Relaxed point defects in Cu3Ga3Te4Se2 (C2)

Each is one defect in a periodic cell, named by the atoms that it adds and removes. Nearby atoms may have rearranged, and its site needn't be the most stable one. Unless it was free, the lattice is the bulk crystal's, which may come from another functional.

Ta in place of one Cu atom (Cu23Ga24Se16TaTe32, charge -3, atomic moments summing to 0.6 μB), loosely relaxed in r2SCAN+rVV10:
96
Lattice="0 -11.7493 0 1.902 -5.8747 -11.565 17.691 2.9373 0.0205" pbc="T T T"
Se 19.495 -14.022 -11.391
Cu 12.304 -11.606 -11.19
Cu 12.264 -5.752 -11.218
Te 4.664 -13.283 -11.037
Te 4.728 -7.565 -11.027
Ga 15.162 -14.693 -10.76
Ga 15.206 -8.71 -10.748
Ga 18.654 -5.536 -10.677
Te 7.609 -16.138 -10.579
Ga 18.481 -11.7 -10.624
Te 7.646 -10.252 -10.592
Te 10.566 -13.197 -10.187
Te 10.558 -7.338 -10.191
Cu 2.969 -11.736 -9.938
Ta 2.561 -6.594 -9.692
Se 13.461 -4.393 -9.653
Se 13.505 -10.22 -9.633
Cu 5.919 -14.686 -9.329
Te 16.409 -13.083 -9.158
Cu 6.035 -8.82 -9.238
Te 16.576 -7.139 -9.187
Ga 8.796 -5.951 -8.855
Ga 8.763 -11.859 -8.849
Se 1.419 -13.091 -8.631
Ga 11.825 -8.885 -8.487
Ga 11.828 -3.001 -8.503
Te 4.127 -4.537 -8.331
Te 4.209 -10.28 -8.238
Cu 14.681 -5.824 -8.118
Cu 14.634 -11.66 -8.043
Se 18.846 -4.585 -7.838
Se 7.092 -13.275 -7.715
Se 7.153 -7.37 -7.699
Cu 17.615 -8.646 -7.429
Cu 17.455 -2.671 -7.307
Te 10 -10.26 -7.172
Te 10.049 -4.387 -7.165
Ga 2.491 -14.581 -7.06
Te 12.932 -13.112 -6.776
Te 12.987 -7.245 -6.789
Ga 2.617 -8.969 -6.619
Ga 5.488 -5.966 -6.555
Ga 5.488 -11.803 -6.547
Te 15.873 -10.191 -6.36
Te 15.754 -4.342 -6.343
Cu 8.281 -8.739 -6.068
Cu 8.329 -2.829 -6.126
Se 0.982 -4.283 -5.778
Se 0.938 -10.39 -5.601
Cu 11.291 -11.644 -5.488
Cu 11.332 -5.798 -5.481
Te 3.769 -13.224 -5.214
Ga 14.143 -8.791 -5.001
Te 3.889 -7.36 -5.05
Ga 14.047 -2.95 -5.007
Te 6.717 -4.366 -4.853
Te 6.658 -10.237 -4.778
Ga 17.094 -5.783 -4.592
Ga 17.058 0.044 -4.587
Te 9.592 -7.329 -4.413
Te 9.602 -1.461 -4.406
Cu 2.062 -5.782 -4.263
Cu 2.035 -11.799 -3.973
Se 12.432 -10.224 -3.928
Se 12.442 -4.417 -3.859
Cu 5.113 -2.867 -3.565
Cu 5.001 -8.896 -3.345
Te 15.277 -1.401 -3.327
Te 15.386 -7.286 -3.246
Ga 7.828 -11.841 -3.057
Ga 7.804 -5.978 -3.058
Se 18.18 -4.23 -3.12
Se 0.494 -1.576 -2.881
Ga 10.838 -8.848 -2.68
Ga 10.815 -3.024 -2.679
Te 3.424 -4.462 -2.55
Cu 13.449 0.052 -2.359
Te 3.116 -10.242 -2.307
Cu 13.591 -5.785 -2.241
Se 6.197 -7.397 -1.867
Cu 16.566 -2.998 -1.857
Se 6.201 -1.508 -1.921
Cu 16.512 -9.026 -1.805
Te 9.071 -10.269 -1.369
Te 9.053 -4.423 -1.359
Ga 1.583 -3.156 -1.29
Ga 0.893 -8.793 -1.074
Te 11.924 -1.41 -0.961
Te 11.981 -7.268 -0.933
Ga 4.475 -0.064 -0.804
Ga 4.51 -5.998 -0.714
Te 14.847 -4.362 -0.575
Te 14.726 1.362 -0.638
Cu 7.359 -8.753 -0.266
Cu 7.36 -2.854 -0.312
Se 17.723 -1.704 -0.197

Ta in place of one Cu atom (Cu23Ga24Se16TaTe32, charge -1, atomic moments summing to 0.6 μB), loosely relaxed in r2SCAN+rVV10:
96
Lattice="0 -11.7493 0 1.902 -5.8747 -11.565 17.691 2.9373 0.0205" pbc="T T T"
Se 1.912 -16.165 -11.502
Cu 12.375 -11.564 -11.236
Cu 12.266 -5.758 -11.191
Te 4.75 -13.153 -10.983
Te 4.721 -7.342 -11.004
Ga 15.036 -14.715 -10.755
Te 7.705 -10.197 -10.665
Ga 15.064 -8.836 -10.733
Te 7.62 -16.083 -10.562
Ga 18.033 -11.764 -10.282
Ga 18.033 -5.871 -10.304
Te 10.69 -13.195 -10.244
Te 10.564 -7.34 -10.171
Cu 2.904 -11.687 -9.908
Cu 2.966 -5.874 -9.879
Ga 8.183 -12.649 -9.764
Se 13.447 -10.241 -9.564
Se 13.457 -4.436 -9.58
Cu 6.078 -8.747 -9.354
Te 16.274 -13.21 -9.009
Te 16.343 -7.358 -8.993
Ta 6.321 -14.179 -8.778
Ga 8.781 -6.001 -8.828
Se 1.474 -13.273 -8.628
Se 19.112 -4.385 -8.633
Ga 11.773 -3.018 -8.48
Ga 11.691 -8.928 -8.363
Te 4.203 -10.143 -8.321
Te 4.288 -4.381 -8.245
Cu 14.549 -11.662 -7.962
Cu 14.594 -5.824 -7.969
Se 7.167 -7.426 -7.66
Ga 4.713 -12.56 -7.543
Cu 17.661 -8.85 -7.4
Cu 17.557 -2.972 -7.433
Te 9.922 -10.423 -7.341
Se 7.453 -12.888 -7.121
Te 10.074 -4.478 -7.131
Ga 2.473 -8.795 -6.955
Ga 2.44 -14.796 -6.855
Te 12.877 -13.139 -6.72
Te 12.938 -7.284 -6.71
Ga 5.535 -5.98 -6.541
Te 15.858 -10.268 -6.27
Te 15.838 -4.412 -6.256
Cu 8.315 -8.924 -6.069
Cu 8.342 -3.019 -6.037
Se 18.622 -7.338 -5.738
Se 18.534 -1.556 -5.725
Cu 11.216 -11.572 -5.494
Cu 11.328 -5.831 -5.365
Te 3.644 -13.18 -5.226
Te 3.737 -7.333 -5.205
Ga 14.081 -8.855 -4.962
Ga 14.07 -2.957 -5.002
Te 6.505 -10.314 -4.923
Te 6.654 -4.407 -4.753
Ga 17.076 -5.888 -4.5
Ga 17.044 -0.016 -4.5
Te 9.558 -7.391 -4.431
Te 9.594 -1.464 -4.371
Cu 1.919 -11.711 -4.066
Cu 1.933 -5.906 -4.112
Se 12.458 -10.314 -3.833
Se 12.491 -4.418 -3.804
Cu 5.03 -2.807 -3.565
Cu 5.106 -8.742 -3.544
Ga 7.758 -11.703 -3.186
Te 15.358 -7.361 -3.216
Te 15.316 -1.484 -3.226
Ga 7.856 -6.001 -3.028
Se 0.484 -7.375 -2.835
Se 18.133 1.468 -2.832
Ga 10.805 -8.891 -2.695
Ga 10.845 -2.985 -2.678
Te 3.233 -4.345 -2.584
Te 3.299 -10.239 -2.503
Cu 13.651 -5.784 -2.196
Cu 13.608 0.095 -2.197
Se 6.14 -7.34 -1.892
Se 6.181 -1.439 -1.946
Cu 16.668 -8.795 -1.574
Cu 16.66 -2.946 -1.636
Te 9.068 -10.314 -1.374
Te 9.095 -4.394 -1.356
Ga 1.545 -2.928 -1.194
Ga 1.586 -8.836 -1.139
Te 11.995 -7.286 -0.967
Te 11.98 -1.397 -0.911
Ga 4.525 -5.774 -0.846
Ga 4.534 -0.035 -0.794
Te 14.918 -4.394 -0.478
Te 14.897 1.489 -0.489
Cu 7.396 -2.777 -0.382
Cu 7.387 -8.703 -0.326
Se 17.66 -1.457 0.002

Ta in place of one Cu atom (Cu23Ga24Se16TaTe32, charge +1, atomic moments summing to 2 μB), loosely relaxed in r2SCAN+rVV10:
96
Lattice="0 -11.7493 0 1.902 -5.8747 -11.565 17.691 2.9373 0.0205" pbc="T T T"
Cu 12.247 -11.671 -11.214
Cu 12.258 -5.774 -11.214
Te 4.71 -13.206 -11.04
Te 4.675 -7.349 -11.034
Ga 15.043 -14.739 -10.77
Ga 15.002 -8.875 -10.78
Te 7.646 -16.109 -10.597
Te 7.63 -10.197 -10.6
Ga 17.955 -6.049 -10.376
Ga 17.971 -11.683 -10.324
Te 10.512 -13.217 -10.194
Te 10.555 -7.353 -10.187
Cu 2.935 -11.779 -9.907
Ta 2.603 -5.959 -9.889
Se 13.422 -10.335 -9.607
Se 13.43 -4.431 -9.61
Cu 6.001 -14.616 -9.364
Cu 5.971 -8.749 -9.309
Te 16.323 -13.239 -9.034
Te 16.239 -7.41 -9.01
Ga 8.765 -11.818 -8.845
Ga 8.799 -5.961 -8.847
Se 19.107 -10.276 -8.651
Ga 11.787 -8.899 -8.468
Se 18.983 -4.698 -8.494
Ga 11.767 -3.012 -8.49
Te 4.256 -10.323 -8.292
Te 4.243 -4.413 -8.313
Cu 14.578 -11.7 -7.989
Cu 14.558 -5.802 -7.983
Se 7.116 -13.257 -7.721
Se 7.133 -7.376 -7.723
Cu 17.598 -8.839 -7.405
Cu 17.657 -2.937 -7.426
Te 10.022 -10.285 -7.133
Te 10.027 -4.411 -7.136
Ga 2.496 -14.676 -7.001
Ga 2.568 -8.999 -6.836
Te 12.918 -13.174 -6.736
Te 12.924 -7.294 -6.708
Ga 5.526 -5.944 -6.552
Ga 5.526 -11.805 -6.548
Te 15.843 -10.295 -6.288
Te 15.865 -4.406 -6.306
Cu 8.303 -8.725 -6.115
Cu 8.307 -2.846 -6.119
Se 0.962 -4.407 -5.796
Se 18.609 -7.448 -5.699
Cu 11.324 -11.658 -5.431
Cu 11.309 -5.786 -5.423
Te 3.759 -13.224 -5.251
Te 3.747 -7.338 -5.233
Ga 14.107 -8.86 -4.966
Ga 14.101 -2.99 -4.998
Te 6.693 -10.229 -4.814
Te 6.688 -4.349 -4.821
Ga 17.075 -5.906 -4.545
Ga 17.071 -0.037 -4.546
Te 9.579 -7.345 -4.407
Te 9.595 -1.471 -4.417
Cu 1.975 -11.822 -4.093
Cu 1.988 -5.852 -4.149
Se 12.482 -10.306 -3.822
Se 12.493 -4.44 -3.833
Cu 5.037 -8.756 -3.552
Cu 5.045 -2.875 -3.559
Te 15.335 -1.479 -3.254
Te 15.368 -7.368 -3.218
Ga 7.841 -11.833 -3.068
Ga 7.824 -5.955 -3.063
Se 18.158 -4.371 -2.94
Se 18.159 1.411 -2.854
Ga 10.822 -8.892 -2.7
Ga 10.835 -3.017 -2.71
Te 3.302 -10.314 -2.535
Te 3.314 -4.415 -2.516
Cu 13.614 -5.829 -2.215
Cu 13.621 0.073 -2.205
Se 6.16 -7.366 -1.937
Se 6.183 -1.506 -1.946
Cu 16.655 -2.953 -1.669
Cu 16.706 -8.841 -1.592
Te 9.064 -10.278 -1.356
Te 9.077 -4.406 -1.362
Ga 1.635 -8.722 -1.331
Ga 1.54 -3.012 -1.23
Te 11.959 -1.405 -0.951
Te 11.962 -7.295 -0.942
Ga 4.568 -5.906 -0.77
Ga 4.583 -0.035 -0.792
Te 14.87 -4.38 -0.547
Te 14.923 1.455 -0.499
Cu 7.339 -8.717 -0.342
Cu 7.364 -2.841 -0.337
Se 17.683 -7.197 -0.075
Se 17.69 -1.548 0.007

Ta in place of one Cu atom (Cu23Ga24Se16TaTe32, charge +3, atomic moments summing to 0.6 μB), loosely relaxed in r2SCAN+rVV10:
96
Lattice="0 -11.7493 0 1.902 -5.8747 -11.565 17.691 2.9373 0.0205" pbc="T T T"
Cu 12.243 -11.654 -11.211
Cu 12.263 -5.777 -11.208
Te 4.671 -7.353 -11.062
Te 4.698 -13.199 -11.029
Ga 15.008 -14.738 -10.774
Ga 14.998 -8.864 -10.768
Te 7.671 -16.082 -10.566
Te 7.63 -10.194 -10.602
Ga 17.915 -6.048 -10.443
Te 10.518 -13.21 -10.193
Ga 17.877 -11.658 -10.242
Te 10.557 -7.355 -10.188
Cu 2.913 -11.777 -9.905
Ta 2.696 -5.919 -9.949
Se 13.419 -10.33 -9.599
Se 13.422 -4.436 -9.599
Cu 5.98 -14.625 -9.372
Cu 5.971 -8.764 -9.309
Te 16.277 -13.264 -9.004
Te 16.254 -7.394 -8.996
Ga 8.765 -11.825 -8.845
Ga 8.834 -5.958 -8.833
Se 19.096 -10.268 -8.641
Se 19.042 -4.603 -8.578
Ga 11.786 -8.896 -8.458
Ga 11.772 -3.003 -8.482
Te 4.252 -10.326 -8.304
Te 4.212 -4.438 -8.276
Cu 14.561 -11.694 -7.977
Cu 14.565 -5.795 -7.977
Se 7.095 -13.268 -7.73
Se 7.147 -7.391 -7.745
Cu 17.599 -8.823 -7.386
Cu 17.661 -2.938 -7.414
Te 10.013 -10.292 -7.131
Te 10.034 -4.404 -7.123
Ga 2.442 -14.66 -6.973
Ga 2.604 -8.968 -6.847
Te 12.907 -13.165 -6.718
Te 12.932 -7.29 -6.706
Ga 5.53 -11.805 -6.55
Ga 5.595 -6.011 -6.502
Te 15.842 -10.286 -6.289
Te 15.881 -4.409 -6.296
Cu 8.307 -8.725 -6.117
Cu 8.3 -2.843 -6.133
Se 0.951 -4.421 -5.774
Se 0.943 -10.346 -5.743
Cu 11.304 -11.662 -5.423
Cu 11.324 -5.784 -5.42
Te 3.765 -13.233 -5.258
Te 3.756 -7.326 -5.209
Ga 14.102 -8.864 -4.96
Ga 14.104 -2.986 -4.993
Te 6.7 -10.235 -4.816
Te 6.685 -4.338 -4.827
Ga 17.076 -5.914 -4.535
Ga 17.04 -0.043 -4.548
Te 9.589 -7.347 -4.419
Te 9.583 -1.484 -4.415
Cu 1.977 -11.82 -4.124
Cu 1.977 -5.862 -4.125
Se 12.476 -10.311 -3.826
Se 12.505 -4.444 -3.825
Cu 5.063 -8.756 -3.549
Cu 5.039 -2.875 -3.55
Te 15.376 -7.375 -3.204
Te 15.339 -1.495 -3.236
Ga 7.855 -11.831 -3.058
Ga 7.845 -5.958 -3.067
Se 0.48 -7.344 -2.92
Se 18.162 1.421 -2.879
Ga 10.826 -8.89 -2.7
Ga 10.842 -3.023 -2.707
Te 3.325 -10.336 -2.557
Te 3.314 -4.42 -2.509
Cu 13.621 -5.833 -2.205
Cu 13.612 0.064 -2.217
Se 6.169 -7.364 -1.937
Se 6.166 -1.5 -1.932
Cu 16.662 -2.973 -1.655
Cu 16.713 -8.861 -1.596
Te 9.068 -4.399 -1.365
Te 9.071 -10.278 -1.349
Ga 1.7 -8.735 -1.332
Ga 1.505 -3.028 -1.271
Te 11.952 -7.284 -0.941
Te 11.96 -1.407 -0.948
Ga 4.584 -5.908 -0.768
Ga 4.659 0.033 -0.79
Te 14.872 -4.384 -0.531
Te 14.891 1.474 -0.522
Cu 7.357 -8.706 -0.347
Cu 7.36 -2.834 -0.334
Se 17.658 -7.219 -0.041
Se 17.685 -1.542 0.011

Cr in place of one Cu atom (CrCu23Ga24Se16Te32, charge +3, atomic moments summing to 3.3 μB), relaxed in r2SCAN+rVV10:
96
Lattice="0 -11.7493 0 1.902 -5.8747 -11.565 17.691 2.9373 0.0205" pbc="T T T"
Cu 12.233 -11.662 -11.217
Cu 12.25 -5.784 -11.212
Te 4.691 -7.379 -11.074
Te 4.717 -13.193 -11.042
Ga 15.063 -14.736 -10.761
Ga 15.034 -8.872 -10.767
Te 7.639 -16.095 -10.592
Te 7.627 -10.199 -10.597
Ga 18.006 -11.719 -10.302
Ga 18.002 -5.995 -10.338
Te 10.521 -13.233 -10.195
Te 10.545 -7.362 -10.189
Cr 2.674 -5.911 -9.961
Cu 2.929 -11.783 -9.913
Se 13.42 -10.334 -9.608
Se 13.428 -4.44 -9.61
Cu 5.965 -14.631 -9.357
Cu 5.959 -8.75 -9.329
Te 16.318 -13.248 -9.008
Te 16.259 -7.39 -9.001
Ga 8.774 -11.823 -8.852
Ga 8.799 -5.955 -8.847
Se 19.114 -10.282 -8.645
Ga 11.797 -8.895 -8.461
Se 19.077 -4.607 -8.547
Ga 11.789 -3.014 -8.475
Te 4.258 -10.33 -8.304
Te 4.214 -4.395 -8.286
Cu 14.574 -11.698 -7.992
Cu 14.557 -5.805 -7.983
Se 7.109 -13.265 -7.739
Se 7.114 -7.373 -7.736
Cu 17.602 -8.841 -7.408
Cu 17.653 -2.978 -7.419
Te 10.008 -10.28 -7.127
Te 10.015 -4.404 -7.126
Ga 2.493 -14.676 -6.98
Ga 2.562 -8.958 -6.893
Te 12.916 -13.165 -6.716
Te 12.925 -7.291 -6.701
Ga 5.525 -11.811 -6.559
Ga 5.501 -5.942 -6.569
Te 15.848 -10.303 -6.288
Te 15.862 -4.422 -6.299
Cu 8.284 -8.716 -6.125
Cu 8.279 -2.85 -6.128
Se 18.641 -1.483 -5.773
Se 18.623 -7.424 -5.725
Cu 11.293 -11.67 -5.427
Cu 11.297 -5.792 -5.428
Te 3.755 -13.216 -5.24
Te 3.745 -7.343 -5.234
Ga 14.116 -8.872 -4.963
Ga 14.117 -2.989 -4.984
Te 6.687 -10.226 -4.823
Te 6.661 -4.345 -4.833
Ga 17.086 -5.919 -4.54
Ga 17.083 -0.039 -4.535
Te 9.576 -7.358 -4.412
Te 9.569 -1.491 -4.413
Cu 1.974 -5.878 -4.155
Cu 1.964 -11.817 -4.108
Se 12.472 -10.322 -3.824
Se 12.482 -4.447 -3.836
Cu 5.037 -8.755 -3.56
Cu 5.027 -2.875 -3.551
Te 15.358 -7.372 -3.209
Te 15.339 -1.485 -3.231
Ga 7.829 -11.826 -3.063
Ga 7.825 -5.947 -3.08
Se 18.161 -4.396 -2.914
Se 18.16 1.422 -2.85
Ga 10.837 -8.891 -2.689
Ga 10.844 -3.015 -2.696
Te 3.306 -10.316 -2.553
Te 3.305 -4.439 -2.541
Cu 13.612 -5.82 -2.218
Cu 13.623 0.075 -2.2
Se 6.167 -7.372 -1.952
Se 6.153 -1.499 -1.938
Cu 16.703 -8.827 -1.588
Cu 16.659 -2.968 -1.646
Te 9.055 -4.397 -1.357
Te 9.057 -10.277 -1.344
Ga 1.653 -8.737 -1.312
Ga 1.555 -3.02 -1.242
Te 11.961 -7.286 -0.93
Te 11.965 -1.406 -0.937
Ga 4.583 -5.903 -0.787
Ga 4.565 -0.02 -0.782
Te 14.884 -4.408 -0.527
Te 14.925 1.455 -0.496
Cu 7.33 -8.715 -0.344
Cu 7.339 -2.833 -0.338
Se 17.705 -7.207 -0.082
Se 17.689 -1.531 0.015

Cr in place of one Cu atom (CrCu23Ga24Se16Te32, charge +1, atomic moments summing to 3.3 μB), relaxed in r2SCAN+rVV10:
96
Lattice="0 -11.7493 0 1.902 -5.8747 -11.565 17.691 2.9373 0.0205" pbc="T T T"
Cu 12.247 -11.663 -11.216
Cu 12.264 -5.778 -11.207
Te 4.666 -7.38 -11.07
Te 4.714 -13.205 -11.04
Ga 15.051 -14.736 -10.767
Ga 15.021 -8.87 -10.771
Te 7.636 -16.11 -10.599
Te 7.633 -10.206 -10.603
Ga 18.002 -11.718 -10.312
Ga 17.992 -5.995 -10.343
Te 10.519 -13.219 -10.193
Te 10.549 -7.351 -10.185
Cr 2.637 -5.909 -9.951
Cu 2.934 -11.78 -9.909
Se 13.43 -10.331 -9.607
Se 13.437 -4.431 -9.604
Cu 5.977 -14.635 -9.354
Cu 5.963 -8.747 -9.337
Te 16.329 -13.248 -9.024
Te 16.264 -7.392 -9.007
Ga 8.764 -11.825 -8.846
Ga 8.788 -5.96 -8.845
Se 1.426 -13.224 -8.67
Ga 11.786 -8.902 -8.473
Se 19.071 -4.623 -8.538
Ga 11.774 -3.013 -8.484
Te 4.261 -10.328 -8.297
Te 4.215 -4.396 -8.279
Cu 14.581 -11.706 -7.99
Cu 14.562 -5.809 -7.977
Se 7.108 -13.263 -7.728
Se 7.11 -7.37 -7.731
Cu 17.607 -8.841 -7.409
Cu 17.658 -2.975 -7.424
Te 10.016 -10.284 -7.136
Te 10.025 -4.41 -7.136
Ga 2.494 -14.674 -6.978
Ga 2.561 -8.965 -6.885
Te 12.912 -13.166 -6.726
Te 12.921 -7.299 -6.712
Ga 5.493 -5.942 -6.562
Ga 5.518 -11.813 -6.549
Te 15.85 -10.298 -6.29
Te 15.865 -4.412 -6.297
Cu 8.295 -8.713 -6.126
Cu 8.297 -2.85 -6.123
Se 0.952 -4.417 -5.795
Se 18.622 -7.424 -5.719
Cu 11.304 -11.662 -5.421
Cu 11.312 -5.786 -5.423
Te 3.751 -13.216 -5.235
Te 3.747 -7.352 -5.229
Ga 14.104 -8.87 -4.973
Ga 14.104 -2.982 -4.991
Te 6.697 -10.233 -4.822
Te 6.672 -4.354 -4.835
Ga 17.077 -5.915 -4.541
Ga 17.07 -0.042 -4.543
Te 9.578 -7.346 -4.411
Te 9.57 -1.474 -4.404
Cu 1.977 -5.875 -4.157
Cu 1.963 -11.808 -4.096
Se 12.482 -10.313 -3.818
Se 12.492 -4.437 -3.83
Cu 5.055 -8.755 -3.555
Cu 5.037 -2.88 -3.552
Te 15.356 -7.37 -3.225
Te 15.343 -1.487 -3.239
Ga 7.815 -11.83 -3.051
Ga 7.819 -5.952 -3.074
Se 18.164 -4.397 -2.914
Se 18.158 1.411 -2.858
Ga 10.823 -8.892 -2.698
Ga 10.833 -3.014 -2.704
Te 3.309 -10.306 -2.549
Te 3.306 -4.438 -2.536
Cu 13.615 -5.82 -2.21
Cu 13.631 0.075 -2.194
Se 6.167 -7.367 -1.935
Se 6.145 -1.497 -1.926
Cu 16.701 -8.827 -1.607
Cu 16.663 -2.962 -1.645
Te 9.067 -10.281 -1.352
Te 9.066 -4.404 -1.364
Ga 1.648 -8.738 -1.313
Ga 1.549 -3.024 -1.246
Te 11.963 -7.295 -0.941
Te 11.968 -1.409 -0.946
Ga 4.567 -5.906 -0.778
Ga 4.54 -0.028 -0.777
Te 14.886 -4.398 -0.526
Te 14.93 1.465 -0.493
Cu 7.339 -8.721 -0.338
Cu 7.354 -2.834 -0.336
Se 17.699 -7.207 -0.094
Se 0 -4.467 -0.002

Cr in place of one Cu atom (CrCu23Ga24Se16Te32, charge -1, atomic moments summing to 3.3 μB), relaxed in r2SCAN+rVV10:
96
Lattice="0 -11.7493 0 1.902 -5.8747 -11.565 17.691 2.9373 0.0205" pbc="T T T"
Cu 12.254 -11.679 -11.215
Cu 12.254 -5.78 -11.212
Te 4.699 -13.218 -11.014
Te 4.71 -7.386 -11.02
Ga 15.069 -14.748 -10.774
Ga 15.02 -8.877 -10.781
Te 7.631 -16.114 -10.6
Te 7.637 -10.23 -10.597
Ga 18.022 -11.721 -10.346
Ga 18.019 -5.964 -10.34
Te 10.521 -13.228 -10.191
Te 10.53 -7.344 -10.19
Cu 2.929 -11.766 -9.902
Cr 2.72 -5.905 -9.892
Se 13.423 -10.335 -9.614
Se 13.441 -4.443 -9.617
Cu 6.012 -14.611 -9.343
Cu 5.99 -8.772 -9.316
Te 16.319 -13.235 -9.048
Te 16.269 -7.399 -9.035
Ga 8.774 -11.829 -8.842
Ga 8.768 -5.96 -8.845
Se 19.113 -10.288 -8.645
Ga 11.784 -8.895 -8.485
Se 19 -4.577 -8.539
Ga 11.783 -3.025 -8.487
Te 4.245 -10.31 -8.286
Te 4.279 -4.374 -8.262
Cu 14.581 -11.708 -8
Cu 14.575 -5.82 -7.99
Se 7.126 -13.247 -7.709
Se 7.12 -7.383 -7.713
Cu 17.615 -8.825 -7.418
Cu 17.627 -2.916 -7.412
Te 10.025 -10.287 -7.136
Te 10.02 -4.417 -7.138
Ga 2.521 -14.678 -6.991
Ga 2.511 -8.911 -6.936
Te 12.921 -13.176 -6.727
Te 12.914 -7.291 -6.722
Ga 5.496 -11.809 -6.544
Ga 5.492 -5.939 -6.549
Te 15.852 -10.292 -6.315
Te 15.848 -4.398 -6.315
Cu 8.301 -8.729 -6.114
Cu 8.3 -2.856 -6.114
Se 0.967 -4.419 -5.795
Se 18.627 -7.422 -5.729
Cu 11.317 -11.665 -5.433
Cu 11.301 -5.792 -5.428
Te 3.742 -13.215 -5.21
Te 3.733 -7.359 -5.229
Ga 14.11 -8.87 -4.998
Ga 14.103 -3 -4.987
Te 6.682 -10.229 -4.812
Te 6.685 -4.364 -4.811
Ga 17.082 -5.899 -4.557
Ga 17.092 -0.027 -4.551
Te 9.572 -7.347 -4.403
Te 9.583 -1.471 -4.414
Cu 1.968 -11.776 -4.083
Cu 1.979 -5.871 -4.139
Se 12.489 -10.317 -3.835
Se 12.479 -4.446 -3.835
Cu 5.04 -2.888 -3.553
Cu 5.03 -8.761 -3.547
Te 15.346 -7.37 -3.258
Te 15.345 -1.483 -3.258
Ga 7.824 -11.835 -3.067
Ga 7.817 -5.958 -3.053
Se 18.153 -4.393 -2.902
Se 0.472 -1.512 -2.87
Ga 10.834 -8.897 -2.704
Ga 10.831 -3.018 -2.702
Te 3.286 -10.29 -2.503
Te 3.298 -4.425 -2.517
Cu 13.621 -5.826 -2.22
Cu 13.627 0.062 -2.206
Se 6.161 -7.379 -1.932
Se 6.179 -1.512 -1.943
Cu 16.675 -8.835 -1.653
Cu 16.665 -2.941 -1.652
Te 9.066 -10.286 -1.36
Te 9.073 -4.416 -1.352
Ga 1.574 -8.766 -1.261
Ga 1.564 -2.983 -1.209
Te 11.972 -7.3 -0.941
Te 11.957 -1.408 -0.944
Ga 4.543 -5.924 -0.773
Ga 4.543 -0.068 -0.781
Te 14.876 -4.384 -0.547
Te 14.921 1.46 -0.519
Cu 7.339 -8.732 -0.336
Cu 7.353 -2.852 -0.334
Se 17.644 -7.259 -0.089
Se 0.006 -4.464 -0.011

Cr in place of one Cu atom (CrCu23Ga24Se16Te32, charge -3, atomic moments summing to 3.2 μB), relaxed in r2SCAN+rVV10:
96
Lattice="0 -11.7493 0 1.902 -5.8747 -11.565 17.691 2.9373 0.0205" pbc="T T T"
Se 19.579 -13.271 -11.543
Cu 12.262 -11.68 -11.21
Cu 12.258 -5.801 -11.216
Te 4.621 -13.187 -11.034
Te 4.66 -7.367 -10.986
Ga 15.051 -14.765 -10.794
Ga 15.064 -8.893 -10.793
Te 7.693 -4.441 -10.656
Te 7.615 -10.23 -10.596
Ga 18.043 -5.886 -10.356
Ga 18.049 -11.755 -10.344
Te 10.524 -13.229 -10.192
Te 10.544 -7.372 -10.199
Cu 2.883 -11.716 -9.895
Cu 2.877 -5.911 -9.908
Se 13.44 -10.335 -9.622
Se 13.43 -4.459 -9.623
Cu 5.972 -8.767 -9.324
Cr 6.046 -14.608 -9.247
Te 16.297 -13.25 -9.074
Te 16.301 -7.374 -9.071
Ga 8.807 -11.792 -8.849
Ga 8.783 -6 -8.848
Se 19.092 -10.268 -8.638
Se 19.084 -4.433 -8.633
Ga 11.806 -8.899 -8.481
Ga 11.79 -3.026 -8.481
Te 4.218 -10.281 -8.274
Te 4.149 -4.481 -8.236
Cu 14.589 -11.718 -8.012
Cu 14.587 -5.838 -8.02
Se 7.127 -7.407 -7.714
Se 7.217 -13.157 -7.582
Cu 17.614 -8.788 -7.423
Cu 17.618 -2.922 -7.437
Te 10.046 -10.278 -7.122
Te 10.022 -4.441 -7.145
Ga 2.46 -14.687 -6.984
Ga 2.485 -8.827 -6.977
Te 12.921 -13.158 -6.725
Te 12.93 -7.286 -6.725
Ga 5.466 -11.778 -6.52
Ga 5.468 -5.99 -6.538
Te 15.848 -10.277 -6.35
Te 15.85 -4.4 -6.357
Cu 8.296 -8.745 -6.108
Cu 8.33 -2.902 -6.068
Se 0.949 -10.331 -5.778
Se 18.622 -1.514 -5.771
Cu 11.316 -11.669 -5.424
Cu 11.306 -5.803 -5.43
Te 3.716 -13.226 -5.209
Te 3.706 -7.378 -5.177
Ga 14.117 -8.881 -5.008
Ga 14.101 -3.017 -5.014
Te 6.667 -10.208 -4.781
Te 6.659 -4.376 -4.818
Ga 17.099 -5.872 -4.578
Ga 17.095 -0.002 -4.561
Te 9.568 -7.349 -4.408
Te 9.603 -1.484 -4.393
Cu 1.97 -11.744 -4.095
Cu 1.962 -5.858 -4.125
Se 12.488 -10.318 -3.839
Se 12.486 -4.465 -3.841
Cu 5.028 -2.891 -3.563
Cu 5.015 -8.766 -3.505
Te 15.364 -7.367 -3.288
Te 15.336 -1.487 -3.296
Ga 7.825 -11.846 -3.077
Ga 7.812 -5.96 -3.066
Se 18.138 -4.388 -2.891
Se 18.146 1.472 -2.852
Ga 10.841 -8.893 -2.705
Ga 10.847 -3.037 -2.688
Te 3.272 -10.294 -2.469
Te 3.269 -4.395 -2.51
Cu 13.645 -5.842 -2.233
Cu 13.629 0.044 -2.231
Se 6.204 -1.552 -1.958
Se 6.174 -7.383 -1.923
Cu 16.66 -2.916 -1.676
Cu 16.666 -8.794 -1.643
Te 9.084 -10.304 -1.366
Te 9.071 -4.438 -1.352
Ga 1.501 -8.821 -1.232
Ga 1.536 -2.942 -1.213
Te 11.977 -7.283 -0.947
Te 11.977 -1.415 -0.939
Ga 4.519 -5.934 -0.785
Ga 4.534 -0.13 -0.804
Te 14.909 -4.403 -0.572
Te 14.896 1.474 -0.567
Cu 7.374 -8.732 -0.355
Cu 7.355 -2.882 -0.334
Se 17.676 -1.507 -0.009
